Relaxed structures from a DFT study of Br on N's site in free-standing monolayer h-BN

They can include metastable forms and reference structures, such as a clean host or a free molecule. Learned potentials proposed many of the starting structures, and made any amorphous part.

A slab (B81BrN80, charge +1, net moment 1 μB), relaxed in HSE06:
162
Lattice="22.4557 0 0 -11.2278 19.4472 0 0 0 16" pbc="T T F"
N 8.733 7.923 6.847
N 11.228 7.923 6.834
N 13.723 7.923 6.845
B 9.981 8.643 6.84
B 12.475 8.643 6.838
N 12.475 10.084 6.847
N 8.733 3.602 6.943
N 11.228 3.601 6.919
N 13.723 3.601 6.938
B 9.982 4.323 6.907
B 12.474 4.323 6.904
B 14.966 4.324 6.946
N 7.486 5.762 6.905
N 9.981 5.762 6.869
N 12.475 5.762 6.866
N 14.97 5.761 6.9
B 6.242 6.484 6.914
B 8.735 6.483 6.869
B 11.228 6.483 6.852
B 13.721 6.483 6.866
B 16.214 6.484 6.91
N -3.743 7.919 6.925
N 3.743 7.919 6.928
N 6.238 7.921 6.881
N 16.218 7.921 6.878
B -2.497 8.643 6.932
B 2.497 8.643 6.935
B 4.993 8.643 6.895
B 7.487 8.643 6.861
B 14.969 8.643 6.856
B 17.463 8.643 6.891
N -4.99 10.082 6.882
N -2.495 10.08 6.908
N 0 10.079 6.924
N 2.495 10.08 6.914
N 4.991 10.082 6.89
N 7.486 10.083 6.867
N 9.981 10.084 6.85
N 14.97 10.083 6.86
B -6.239 10.803 6.879
B -3.744 10.803 6.898
B -1.248 10.803 6.917
B 1.248 10.803 6.921
B 3.744 10.803 6.908
B 6.239 10.803 6.889
B 8.734 10.803 6.871
B 11.228 10.803 6.861
B 13.722 10.803 6.866
N -6.239 12.244 6.905
N -3.743 12.243 6.914
N -1.248 12.242 6.924
N 1.248 12.242 6.929
N 3.743 12.243 6.926
N 6.239 12.244 6.918
N 8.734 12.245 6.905
N 11.228 12.246 6.895
N 13.722 12.245 6.898
B -7.485 12.962 6.922
B -4.991 12.963 6.927
B -2.495 12.963 6.932
B 0 12.963 6.938
B 2.495 12.963 6.942
B 4.991 12.963 6.941
B 7.485 12.962 6.932
B 9.981 12.962 6.919
B 12.475 12.962 6.916
B 7.49 0.001 7.046
B 9.982 0 7.003
B 12.474 0 7.005
N 7.486 1.441 7.027
N 9.981 1.441 6.98
N 12.475 1.441 6.98
N 14.97 1.441 7.029
B 8.737 2.162 6.982
B 11.228 2.162 6.958
B 13.719 2.162 6.981
N 6.239 3.602 7.015
N 16.217 3.602 7.012
B 5.001 4.327 7.043
B 7.491 4.324 6.95
B 17.455 4.326 7.04
N 4.991 5.76 6.972
N 17.465 5.76 6.968
B 3.749 6.486 6.98
B 18.707 6.485 6.977
N -1.247 7.917 6.974
N 1.248 7.917 6.976
B 0 8.643 6.958
N -7.486 14.406 6.968
N -4.992 14.405 6.966
N -2.496 14.404 6.962
N 0 14.404 6.964
N 2.496 14.404 6.973
N 4.992 14.405 6.98
N 7.486 14.406 6.978
N 9.981 14.408 6.962
N 12.475 14.408 6.959
B -8.732 15.12 6.988
B -6.237 15.123 6.99
B -3.742 15.124 6.982
B -1.247 15.124 6.976
B 1.247 15.124 6.982
B 3.742 15.124 6.995
B 6.237 15.123 7.003
B 8.732 15.12 6.995
B 11.228 15.12 6.976
N -8.733 16.568 7.041
N -6.24 16.568 7.039
N -3.744 16.566 7.018
N -1.248 16.565 7
N 1.248 16.565 7.006
N 3.744 16.566 7.031
N 8.733 16.568 7.049
N 11.228 16.573 7.01
B -4.987 17.285 7.049
B -2.494 17.285 7.016
B 0 17.286 7.005
B 2.494 17.285 7.024
B 9.975 17.273 7.047
B 12.48 17.273 7.044
N -2.495 18.727 7.023
N 0 18.727 7.006
N 2.495 18.727 7.03
B 11.227 19.366 7.023
B 5 -0.001 7.134
B 14.966 0 7.052
B 17.455 -0.001 7.141
N 4.993 1.442 7.134
N 17.462 1.442 7.137
B 6.247 2.164 7.056
B 16.209 2.164 7.056
N -2.496 5.76 7.057
N 0 5.758 7.144
N 2.496 5.76 7.059
B -1.251 6.487 7.057
B 1.251 6.487 7.058
N 6.239 16.568 7.051
B -7.481 17.283 7.073
B 4.987 17.284 7.061
B 7.481 17.282 7.083
N -9.974 18.74 7.088
N -4.99 18.728 7.083
N 4.99 18.728 7.092
N 9.973 18.739 7.09
B 3.77 2.169 7.226
B 18.686 2.169 7.226
N 3.747 3.603 7.16
N 18.71 3.602 7.158
B 2.515 4.338 7.179
B 19.942 4.338 7.177
N -7.486 18.73 7.155
N 7.485 18.73 7.162
B -8.717 19.442 7.228
B 8.717 19.442 7.231
B 0 4.346 7.324
N 2.51 1.436 7.417
N 19.946 1.436 7.417
N -1.252 3.615 7.381
N 1.253 3.615 7.383
B 1.392 2.245 7.657
B 21.065 2.244 7.654
Br 0 1.637 9.166

A slab (B81BrN80), relaxed in HSE06:
162
Lattice="22.4557 0 0 -11.2278 19.4472 0 0 0 16" pbc="T T F"
N 12.476 1.439 6.65
N 14.97 1.435 6.635
N 17.467 1.426 6.634
B 13.725 2.158 6.645
B 16.222 2.151 6.639
N 13.734 3.599 6.65
N 16.235 3.59 6.649
N 6.237 12.245 6.649
N 8.736 12.255 6.649
B 4.984 12.958 6.646
B 7.484 12.968 6.643
N 2.483 14.397 6.646
N 4.979 14.398 6.635
N 7.48 14.408 6.634
N 9.979 14.426 6.648
B 3.73 15.117 6.636
B 6.226 15.118 6.63
B 8.726 15.134 6.638
N 1.234 16.56 6.646
N 3.728 16.557 6.63
N 6.22 16.556 6.621
N 8.721 16.574 6.633
B 2.481 17.28 6.637
B 4.974 17.277 6.623
B 7.465 17.273 6.623
N 2.483 18.721 6.636
N 4.972 18.717 6.622
N 7.454 18.709 6.618
B 1.239 19.445 6.647
B 3.73 19.441 6.63
B 6.216 19.436 6.623
B 8.688 19.421 6.634
B 7.476 0.007 6.721
B 9.973 0.001 6.674
B 22.33 0.161 6.71
N 7.488 1.448 6.728
N 9.981 1.443 6.677
N 19.965 1.403 6.652
B 21.285 1.971 6.71
B 18.724 2.136 6.653
B 8.737 2.166 6.702
B 11.231 2.162 6.664
N 8.744 3.607 6.703
N 11.238 3.604 6.666
N 18.745 3.567 6.67
B -2.431 4.231 6.716
B 7.5 4.33 6.736
B 9.992 4.327 6.682
B 12.487 4.323 6.659
B 14.986 4.315 6.652
B 17.493 4.299 6.663
N -2.457 5.692 6.72
N 17.489 5.738 6.674
N 7.5 5.771 6.722
N 9.994 5.768 6.68
N 12.489 5.764 6.661
N 14.987 5.756 6.659
B -3.708 6.437 6.693
B -1.225 6.437 6.743
B 6.252 6.491 6.735
B 8.747 6.49 6.693
B 11.242 6.488 6.668
B 13.739 6.482 6.661
B 16.239 6.469 6.667
N -3.724 7.888 6.688
N -1.237 7.886 6.712
N 1.252 7.902 6.745
N 3.75 7.921 6.727
N 6.248 7.93 6.702
N 8.745 7.931 6.679
N 11.24 7.93 6.666
N 13.736 7.925 6.663
N 16.233 7.912 6.671
B -4.973 8.625 6.678
B -2.483 8.616 6.694
B 0.003 8.62 6.717
B 2.497 8.631 6.72
B 4.997 8.644 6.701
B 14.984 8.642 6.668
B 7.496 8.651 6.681
B 9.992 8.652 6.668
B 12.488 8.65 6.663
N -4.985 10.073 6.677
N -2.493 10.063 6.684
N -0.002 10.065 6.692
N 2.493 10.073 6.688
N 4.993 10.084 6.676
N 7.492 10.091 6.665
N 9.989 10.095 6.66
N 12.483 10.094 6.663
N 14.976 10.087 6.669
B -6.233 10.807 6.674
B -3.74 10.794 6.679
B -1.25 10.789 6.682
B 1.243 10.791 6.682
B 3.74 10.797 6.673
B 6.24 10.806 6.662
B 8.74 10.814 6.658
B 11.235 10.818 6.66
B 13.729 10.816 6.667
N -3.75 12.24 6.677
N -1.256 12.233 6.673
N 1.239 12.233 6.666
N 3.736 12.237 6.656
N -6.245 12.254 6.677
N 11.231 12.262 6.658
N 13.721 12.262 6.671
B -7.492 12.989 6.678
B -4.997 12.972 6.679
B -2.503 12.96 6.674
B -0.009 12.955 6.666
B 2.486 12.955 6.656
B 9.982 12.982 6.651
B 12.475 12.99 6.667
N -7.506 14.439 6.688
N -5.007 14.417 6.684
N -2.509 14.404 6.673
N -0.013 14.398 6.66
N 12.466 14.438 6.673
B -6.255 15.15 6.694
B -3.757 15.131 6.683
B -1.26 15.122 6.666
B 1.235 15.118 6.65
B -8.755 15.178 6.693
B 11.222 15.161 6.663
N -8.775 16.634 6.72
N -6.264 16.594 6.713
N -3.76 16.574 6.692
N -1.261 16.565 6.667
N 11.214 16.611 6.67
B -7.514 17.329 6.744
B -5.008 17.301 6.717
B -2.509 17.289 6.683
B -0.013 17.283 6.657
B 9.964 17.308 6.653
B -10.026 17.387 6.716
N -5.006 18.741 6.746
N -2.506 18.731 6.69
N -0.01 18.725 6.657
N 9.95 18.75 6.652
B 4.974 0.019 6.808
N 4.997 1.457 6.835
B 6.246 2.172 6.781
N -1.165 3.458 6.771
N 6.254 3.611 6.788
B 5.012 4.334 6.849
N 0.018 5.711 6.818
N 2.512 5.76 6.835
N 5.007 5.771 6.788
B 1.256 6.459 6.807
B 3.757 6.484 6.78
N -7.52 18.768 6.819
N -10.063 18.87 6.771
B 2.462 0.058 6.942
B 0.034 4.264 6.942
B 3.768 2.181 6.991
N 3.772 3.618 6.977
B 2.525 4.333 6.991
N 2.528 1.471 7.199
N 1.29 3.615 7.199
B 1.436 2.27 7.666
Br 0.568 1.768 9.382

A slab (B81BrN80, charge -1, net moment 1 μB), relaxed in r2SCAN+rVV10:
162
Lattice="22.4948 0 0 -11.2474 19.4811 0 0 0 16" pbc="T T F"
B 4.942 0.001 6.543
B 7.465 0 6.505
B 9.987 0 6.499
B 12.508 0 6.5
B 15.03 0 6.507
B 17.553 0.001 6.546
N 2.332 1.435 6.529
N 4.915 1.441 6.506
N 7.457 1.442 6.49
N 9.985 1.443 6.489
N 12.51 1.443 6.489
N 15.038 1.442 6.491
N 17.58 1.441 6.508
N 20.163 1.435 6.53
B -0.975 2.149 6.547
B 0.975 2.149 6.546
B 3.615 2.145 6.528
B 18.88 2.145 6.53
B 6.181 2.153 6.505
B 8.719 2.157 6.498
B 11.247 2.158 6.498
B 13.776 2.157 6.499
B 16.314 2.153 6.507
N 6.211 3.598 6.534
N 8.729 3.6 6.526
N 11.247 3.601 6.526
N 13.766 3.6 6.527
N 16.284 3.598 6.535
N -5.034 18.764 6.53
N -2.517 18.765 6.511
N 0 18.765 6.509
N 2.517 18.765 6.513
N 5.035 18.764 6.533
N 3.695 3.593 6.58
N 18.8 3.593 6.581
B 4.949 4.309 6.589
B 7.468 4.314 6.556
B 9.988 4.316 6.551
B 12.507 4.316 6.551
B 15.027 4.314 6.557
B 17.546 4.309 6.59
N 7.481 5.759 6.615
N 9.992 5.76 6.604
N 12.503 5.76 6.605
N 15.013 5.759 6.615
B 8.736 6.479 6.639
B 11.247 6.479 6.635
B 13.759 6.479 6.639
B -1.254 15.163 6.635
B 1.254 15.163 6.636
N -3.764 16.603 6.596
N -1.255 16.604 6.576
N 1.255 16.604 6.577
N 3.764 16.603 6.599
B -5.024 17.324 6.595
B -2.513 17.323 6.558
B 0 17.323 6.552
B 2.513 17.323 6.56
B 5.024 17.324 6.598
N -7.549 18.766 6.634
N 7.549 18.766 6.637
B 2.426 0.009 6.733
B 20.069 0.009 6.735
N -1.201 3.604 6.744
N 1.201 3.604 6.743
B -2.448 4.307 6.709
B 2.448 4.307 6.709
N 4.975 5.759 6.661
N 17.52 5.759 6.661
B -3.727 6.483 6.735
B 3.727 6.483 6.735
B 6.227 6.478 6.664
B 16.268 6.478 6.664
N 6.239 7.926 6.716
N 8.742 7.923 6.697
N 11.247 7.923 6.695
N 13.753 7.923 6.697
N 16.256 7.926 6.715
B 7.49 8.646 6.726
B 9.995 8.645 6.724
B 12.5 8.645 6.723
B 15.005 8.646 6.725
B -4.99 8.652 6.75
N -3.752 12.274 6.743
N -1.251 12.279 6.743
N 1.251 12.279 6.744
N 3.752 12.274 6.745
B -5.004 12.994 6.737
B -2.503 12.998 6.719
B 0 13 6.718
B 2.503 12.998 6.721
B 5.004 12.994 6.74
N -5.007 14.437 6.7
N -2.505 14.441 6.668
N 0 14.443 6.662
N 2.505 14.441 6.671
N 5.007 14.437 6.704
B -6.262 15.161 6.717
B -3.759 15.162 6.654
B 3.759 15.162 6.658
B 6.262 15.161 6.721
N -6.268 16.601 6.668
N 6.268 16.602 6.672
B -7.528 17.328 6.714
B 7.528 17.328 6.718
B 0 4.366 6.8
N -2.48 5.767 6.772
N 0 5.806 6.847
N 2.48 5.767 6.772
B -1.246 6.507 6.826
B 1.246 6.507 6.826
N -3.741 7.935 6.767
N 3.741 7.934 6.768
N -1.25 7.955 6.832
N 1.25 7.955 6.832
B -2.497 8.666 6.8
B 0 8.672 6.83
B 2.497 8.666 6.801
B 4.99 8.652 6.751
N -4.997 10.1 6.763
N -2.5 10.113 6.788
N 0 10.118 6.806
N 2.5 10.113 6.79
N 4.997 10.1 6.766
N 7.495 10.092 6.763
N 9.996 10.089 6.776
N 12.498 10.089 6.775
N 14.999 10.092 6.761
B -6.247 10.82 6.764
B -3.75 10.829 6.767
B -1.25 10.835 6.783
B 1.25 10.835 6.783
B 3.75 10.829 6.769
B 6.247 10.82 6.767
B 8.746 10.815 6.786
B 11.247 10.813 6.802
B 13.748 10.815 6.784
N -6.25 12.265 6.764
N 6.25 12.265 6.768
N 8.748 12.258 6.815
N 11.247 12.255 6.849
N 13.746 12.258 6.813
B 7.502 12.988 6.79
B 14.993 12.988 6.787
N -7.505 14.43 6.778
N 7.505 14.43 6.782
B 8.757 15.157 6.837
B 13.738 15.157 6.834
N -8.762 16.596 6.825
N 8.762 16.596 6.828
B 9.999 12.983 6.855
B 12.496 12.983 6.854
N 9.999 14.423 6.895
N 12.496 14.423 6.893
B 11.247 15.154 6.945
N 11.248 16.586 7.03
B -10.008 17.33 6.974
B 10.008 17.33 6.976
N -10.01 18.762 7.049
N 10.01 18.762 7.05
B 11.248 19.428 7.496
Br 0.002 0.44 9.511

A slab (B81BrN80, charge -1, net moment 1 μB), relaxed in HSE06:
162
Lattice="22.4557 0 0 -11.2278 19.4472 0 0 0 16" pbc="T T F"
B 4.932 0.002 6.536
B 7.451 0.002 6.496
B 9.969 0.002 6.49
B 12.487 0.002 6.491
B 15.004 0.002 6.498
B 17.524 0.002 6.539
N 2.325 1.434 6.528
N 4.905 1.44 6.5
N 7.443 1.441 6.483
N 9.968 1.441 6.482
N 12.488 1.441 6.482
N 15.013 1.441 6.485
N 17.551 1.44 6.502
N 20.13 1.434 6.529
B 3.607 2.141 6.524
B 18.849 2.141 6.526
B 6.169 2.151 6.5
B 8.703 2.154 6.493
B 11.228 2.155 6.494
B 13.753 2.154 6.494
B 16.287 2.151 6.502
N 6.199 3.592 6.531
N 8.714 3.594 6.526
N 11.228 3.595 6.526
N 13.742 3.594 6.526
N 16.257 3.592 6.533
B -2.509 17.295 6.548
B 0 17.294 6.543
N -5.027 18.733 6.521
N -2.513 18.734 6.501
N 0 18.734 6.499
N 2.513 18.734 6.503
N 5.027 18.733 6.524
B -0.971 2.145 6.551
B 0.972 2.145 6.55
N 3.688 3.588 6.575
N 18.768 3.588 6.577
B 4.94 4.302 6.585
B 7.454 4.307 6.556
B 9.97 4.309 6.553
B 12.486 4.309 6.553
B 15.002 4.307 6.557
B 17.516 4.302 6.587
N 14.988 5.75 6.618
N 7.468 5.75 6.617
N 9.974 5.751 6.61
N 12.482 5.75 6.611
B 8.72 6.468 6.644
B 11.228 6.468 6.642
B 13.735 6.468 6.644
B -3.753 15.137 6.648
B -1.251 15.138 6.63
B 1.252 15.138 6.631
N -3.758 16.576 6.587
N -1.253 16.577 6.568
N 1.253 16.577 6.57
N 3.758 16.576 6.59
B -5.015 17.296 6.585
B 2.509 17.295 6.551
B 5.016 17.296 6.589
N -7.537 18.735 6.629
N 7.537 18.735 6.632
B 2.42 0.011 6.734
B 20.036 0.011 6.737
N -1.198 3.599 6.736
N 1.199 3.599 6.736
B -2.443 4.301 6.701
B 2.443 4.301 6.7
N 4.966 5.749 6.658
N 17.49 5.749 6.659
B -3.72 6.472 6.729
B 3.72 6.472 6.729
B 6.216 6.467 6.664
B 16.24 6.467 6.665
N 6.228 7.913 6.717
N 8.727 7.91 6.704
N 11.228 7.909 6.704
N 13.729 7.91 6.704
N 16.228 7.913 6.718
B 7.477 8.632 6.73
B 9.977 8.63 6.731
B 12.479 8.63 6.731
B 14.979 8.632 6.73
N -3.746 12.254 6.742
N -1.249 12.26 6.743
N 1.249 12.26 6.743
N 3.746 12.254 6.744
B -4.996 12.973 6.735
B -2.499 12.977 6.718
B 0 12.979 6.717
B 2.499 12.977 6.72
B 4.996 12.973 6.738
N -4.999 14.413 6.695
N -2.5 14.418 6.664
N 0 14.419 6.659
N 2.501 14.418 6.667
N 4.999 14.413 6.699
B -6.251 15.136 6.709
B 3.753 15.137 6.652
B 6.251 15.136 6.713
N -6.258 16.574 6.659
N 6.258 16.574 6.664
B -7.515 17.3 6.707
B 7.515 17.3 6.711
B 0 4.359 6.788
N -2.475 5.759 6.762
N 0 5.798 6.832
N 2.476 5.759 6.761
B -1.244 6.498 6.814
B 1.244 6.498 6.813
N -3.734 7.922 6.763
N -1.247 7.943 6.822
N 1.248 7.943 6.822
N 3.735 7.922 6.763
B -4.982 8.638 6.75
B 4.982 8.638 6.75
B -2.493 8.653 6.795
B 0 8.658 6.822
B 2.493 8.653 6.795
N -4.988 10.084 6.765
N -2.496 10.097 6.787
N 0 10.102 6.803
N 2.496 10.097 6.788
N 4.988 10.084 6.766
N 7.482 10.075 6.766
N 9.979 10.072 6.781
N 12.477 10.072 6.781
N 14.973 10.075 6.765
B -6.236 10.802 6.766
B -3.744 10.812 6.767
B -1.248 10.818 6.781
B 1.248 10.818 6.782
B 3.744 10.812 6.768
B 6.237 10.802 6.768
B 8.731 10.797 6.789
B 11.228 10.795 6.805
B 13.725 10.797 6.788
N -6.24 12.245 6.763
N 6.24 12.245 6.766
N 8.733 12.238 6.813
N 11.228 12.234 6.847
N 13.723 12.238 6.811
B 7.489 12.967 6.787
B 12.474 12.962 6.85
B 14.967 12.967 6.784
N -7.492 14.407 6.771
N 7.492 14.407 6.774
B 8.742 15.132 6.829
B 13.714 15.132 6.826
N -8.747 16.568 6.818
N 8.747 16.568 6.821
B 9.981 12.962 6.851
N 9.982 14.399 6.886
N 12.474 14.399 6.885
B 11.228 15.129 6.936
N 11.228 16.559 7.022
B -9.99 17.302 6.972
B 9.99 17.302 6.974
N -9.992 18.731 7.058
N 9.993 18.731 7.06
B 11.228 19.393 7.513
Br 0.002 0.429 9.518

A slab (B81BrN80, charge -2), relaxed in HSE06:
162
Lattice="22.4557 0 0 -11.2278 19.4472 0 0 0 16" pbc="T T F"
N -1.213 3.615 6.65
B -2.468 4.325 6.649
B 0 4.373 6.627
N -2.482 5.768 6.621
N 0 5.798 6.601
N 2.483 5.768 6.622
N 4.972 5.752 6.645
N 17.484 5.752 6.644
B -3.732 6.484 6.627
B -1.248 6.507 6.605
B 1.249 6.506 6.606
B 3.732 6.484 6.628
B 6.225 6.471 6.648
B 16.232 6.472 6.648
N -3.737 7.926 6.621
N -1.248 7.943 6.602
N 1.248 7.943 6.602
N 3.738 7.926 6.621
N 6.231 7.914 6.641
N 16.226 7.914 6.641
B -4.987 8.642 6.632
B 4.987 8.642 6.632
B -2.496 8.657 6.613
B 0 8.662 6.604
B 2.497 8.657 6.613
N -4.989 10.084 6.639
N -2.496 10.096 6.621
N 0 10.1 6.613
N 2.497 10.096 6.621
N 4.989 10.084 6.639
B -3.745 10.812 6.636
B -1.249 10.819 6.623
B 1.249 10.819 6.623
B 3.745 10.812 6.636
N -1.249 12.259 6.64
N 1.249 12.259 6.64
B 0 12.979 6.648
B 7.456 0.002 6.715
B 9.971 0.002 6.7
B 12.485 0.002 6.701
B 15 0.002 6.715
N 4.91 1.442 6.738
N 7.446 1.441 6.708
N 9.969 1.441 6.698
N 12.488 1.441 6.698
N 15.01 1.441 6.708
N 17.546 1.442 6.738
B 3.633 2.15 6.73
B 18.824 2.15 6.729
B -1.044 2.189 6.718
B 1.045 2.189 6.718
B 6.182 2.153 6.709
B 8.709 2.155 6.696
B 11.228 2.155 6.692
B 13.748 2.155 6.696
B 16.274 2.153 6.709
N 1.214 3.615 6.651
N 3.697 3.59 6.675
N 6.205 3.592 6.684
N 8.716 3.594 6.684
N 11.228 3.594 6.683
N 13.74 3.594 6.684
N 16.251 3.592 6.683
N 18.759 3.59 6.674
B 2.469 4.325 6.65
B 4.957 4.309 6.666
B 7.464 4.309 6.675
B 9.973 4.31 6.678
B 12.483 4.31 6.677
B 14.993 4.309 6.675
B 17.499 4.309 6.666
N 9.976 5.75 6.668
N 12.481 5.75 6.667
N 7.472 5.75 6.66
N 14.984 5.75 6.66
B 8.725 6.468 6.66
B 11.228 6.468 6.665
B 13.731 6.468 6.66
N 8.728 7.909 6.657
N 11.228 7.908 6.662
N 13.728 7.909 6.656
B 7.481 8.632 6.651
B 9.979 8.628 6.663
B 12.478 8.628 6.663
B 14.976 8.632 6.651
N 7.483 10.074 6.658
N 9.979 10.068 6.673
N 12.477 10.068 6.673
N 14.973 10.074 6.658
B -6.237 10.8 6.656
B 6.238 10.8 6.656
B 8.732 10.791 6.676
B 11.228 10.787 6.687
B 13.724 10.791 6.675
N -6.239 12.242 6.674
N 6.24 12.242 6.674
N 8.733 12.231 6.7
N 11.228 12.227 6.719
N 13.724 12.231 6.7
N -3.746 12.253 6.652
N 3.746 12.253 6.652
B 9.981 12.947 6.735
B 12.475 12.947 6.735
B -4.995 12.97 6.673
B -2.499 12.977 6.655
B 2.499 12.977 6.655
B 4.996 12.97 6.673
B 7.488 12.957 6.702
B 14.968 12.957 6.701
N -7.49 14.399 6.734
N -4.999 14.412 6.696
N -2.501 14.418 6.673
N 0 14.419 6.666
N 2.501 14.418 6.674
N 4.999 14.412 6.697
N 7.491 14.399 6.734
B -6.248 15.129 6.731
B -3.752 15.135 6.693
B -1.251 15.138 6.676
B 1.251 15.138 6.676
B 3.752 15.135 6.693
B 6.249 15.129 6.731
N -3.758 16.577 6.709
N -1.253 16.578 6.69
N 1.253 16.578 6.69
N 3.758 16.577 6.709
B -5.011 17.294 6.736
B -2.507 17.295 6.701
B 0 17.295 6.692
B 2.507 17.295 6.701
B 5.012 17.294 6.736
N -5.027 18.735 6.734
N -2.513 18.735 6.706
N 0 18.735 6.699
N 2.514 18.735 6.706
N 5.028 18.735 6.735
B 4.94 0.003 6.764
B 17.516 0.003 6.765
N 2.329 1.44 6.787
N 20.127 1.44 6.787
N 9.982 14.386 6.794
N 12.475 14.386 6.795
B 8.738 15.111 6.791
B 13.718 15.111 6.791
N -6.258 16.573 6.763
N 6.259 16.573 6.763
B -7.509 17.29 6.827
B 7.51 17.29 6.827
N -7.539 18.736 6.841
N 7.539 18.736 6.841
B 11.228 15.099 6.859
N -8.743 16.551 6.853
N 8.744 16.551 6.852
B 2.428 -0.001 6.965
B 20.028 -0.001 6.964
N 11.228 16.531 6.995
B 9.985 17.252 7.011
B 12.471 17.252 7.012
N -9.989 18.681 7.227
N 9.99 18.681 7.226
B 11.228 19.226 7.691
Br -0.001 0.797 9.399

A slab (B81BrN80, charge +2), relaxed in HSE06:
162
Lattice="22.4557 0 0 -11.2278 19.4472 0 0 0 16" pbc="T T F"
B 11.23 2.164 6.936
N 8.736 3.603 6.946
N 11.23 3.603 6.904
N 13.724 3.603 6.942
B 9.985 4.326 6.903
B 12.474 4.326 6.902
N 7.488 5.764 6.941
N 9.982 5.763 6.877
N 12.477 5.763 6.878
N 14.971 5.764 6.942
B 8.739 6.486 6.892
B 11.23 6.485 6.865
B 13.72 6.486 6.896
N 6.241 7.924 6.943
N 8.735 7.924 6.878
N 11.23 7.924 6.859
N 13.724 7.924 6.885
B 7.491 8.645 6.903
B 9.984 8.643 6.868
B 12.476 8.643 6.873
B 14.968 8.645 6.915
N 7.488 10.084 6.907
N 9.982 10.084 6.885
N 12.477 10.084 6.892
N 14.971 10.084 6.924
B 6.242 10.803 6.936
B 8.736 10.801 6.909
B 11.23 10.799 6.906
B 13.723 10.801 6.922
B 9.984 0.002 6.989
B 12.475 0.002 6.983
N 9.983 1.442 6.962
N 12.477 1.442 6.957
N 14.969 1.443 7.043
B 8.743 2.165 6.982
B 13.717 2.165 6.975
B 7.497 4.328 6.98
B 14.962 4.328 6.976
B 6.25 6.489 6.977
B 16.209 6.49 6.982
N 3.748 7.926 7.044
N 16.218 7.924 6.954
B -4.996 8.649 6.989
B 4.999 8.649 6.975
N -4.99 10.085 6.975
N -2.494 10.083 7.031
N 2.498 10.083 7.019
N 4.993 10.085 6.956
B -6.238 10.803 6.956
B -3.743 10.806 7
B -1.247 10.807 7.032
B 1.251 10.807 7.025
B 3.747 10.806 6.981
N -6.237 12.244 6.984
N -3.742 12.245 7.001
N -1.246 12.244 7.011
N 1.25 12.244 7.002
N 3.746 12.245 6.979
N 6.24 12.244 6.96
N 8.735 12.244 6.953
N 11.23 12.243 6.958
N 13.724 12.244 6.968
B -7.483 12.956 7.004
B -4.989 12.963 7.007
B -2.494 12.966 7.008
B 0.002 12.966 7.004
B 2.497 12.965 6.992
B 4.992 12.963 6.983
B 7.486 12.957 6.983
B 9.982 12.953 6.992
B 12.478 12.953 7
N -4.99 14.406 7.046
N -2.495 14.406 7.017
N 0.002 14.406 7
N 2.498 14.407 7
N 4.994 14.406 7.02
B -3.739 15.124 7.045
B -1.245 15.126 7.009
B 1.249 15.126 7
B 3.743 15.124 7.023
N -1.247 16.568 7.011
N 1.25 16.568 7.002
B -2.49 17.287 7.038
B 0.002 17.288 6.998
B 2.494 17.287 7.023
N -2.494 18.729 7.032
N 0.002 18.729 6.984
N 2.498 18.729 7.019
B 7.496 0.002 7.082
B 14.964 0.002 7.066
N 7.491 1.443 7.055
B 6.263 2.169 7.121
B 16.197 2.169 7.11
N 6.244 3.604 7.074
N 16.216 3.605 7.067
B 5.016 4.336 7.142
B 17.444 4.336 7.137
N 4.996 5.765 7.069
N 17.463 5.766 7.071
B 3.762 6.5 7.112
B 18.697 6.5 7.116
N -3.744 7.927 7.053
N 1.25 7.923 7.148
B -2.499 8.651 7.076
B 0.002 8.653 7.12
B 2.502 8.651 7.067
N 0.002 10.082 7.056
N -7.483 14.402 7.074
N 7.487 14.402 7.052
N 9.982 14.401 7.085
N 12.477 14.401 7.093
B -6.233 15.118 7.096
B 6.237 15.118 7.072
B 8.729 15.103 7.123
B 13.73 15.102 7.138
N -3.743 16.568 7.072
N 3.747 16.568 7.051
B -4.981 17.283 7.14
B 4.985 17.283 7.118
N 4.993 18.729 7.147
N 17.452 1.442 7.245
N -2.502 5.776 7.248
N 2.505 5.776 7.247
N -1.247 7.923 7.152
B 11.23 15.099 7.158
N -6.237 16.567 7.174
N 6.241 16.567 7.151
N -4.989 18.729 7.166
B 5.014 -0.002 7.279
B 17.445 -0.002 7.262
N 5.008 1.442 7.259
N 3.757 3.61 7.314
N 18.702 3.61 7.307
B -1.255 6.504 7.264
B 1.258 6.504 7.263
N -8.724 16.553 7.271
N 8.728 16.553 7.257
N 11.23 16.552 7.326
B -7.47 17.269 7.286
B 7.474 17.269 7.268
B 3.81 2.179 7.396
B 18.65 2.179 7.386
B 2.544 4.371 7.39
B 19.915 4.37 7.386
N 0.002 5.768 7.386
B 9.964 17.222 7.399
B 12.495 17.222 7.406
N -7.479 18.726 7.405
N 7.483 18.726 7.389
B 0.002 4.377 7.607
B -8.685 19.422 7.621
B 8.687 19.422 7.611
N 2.55 1.44 7.688
N 19.908 1.439 7.678
N -1.271 3.65 7.677
N 1.274 3.65 7.68
N -9.95 18.683 7.692
N 9.952 18.683 7.686
B 1.521 2.32 7.922
B 20.937 2.319 7.917
B 11.228 19.135 7.926
Br -0.001 1.445 9.141
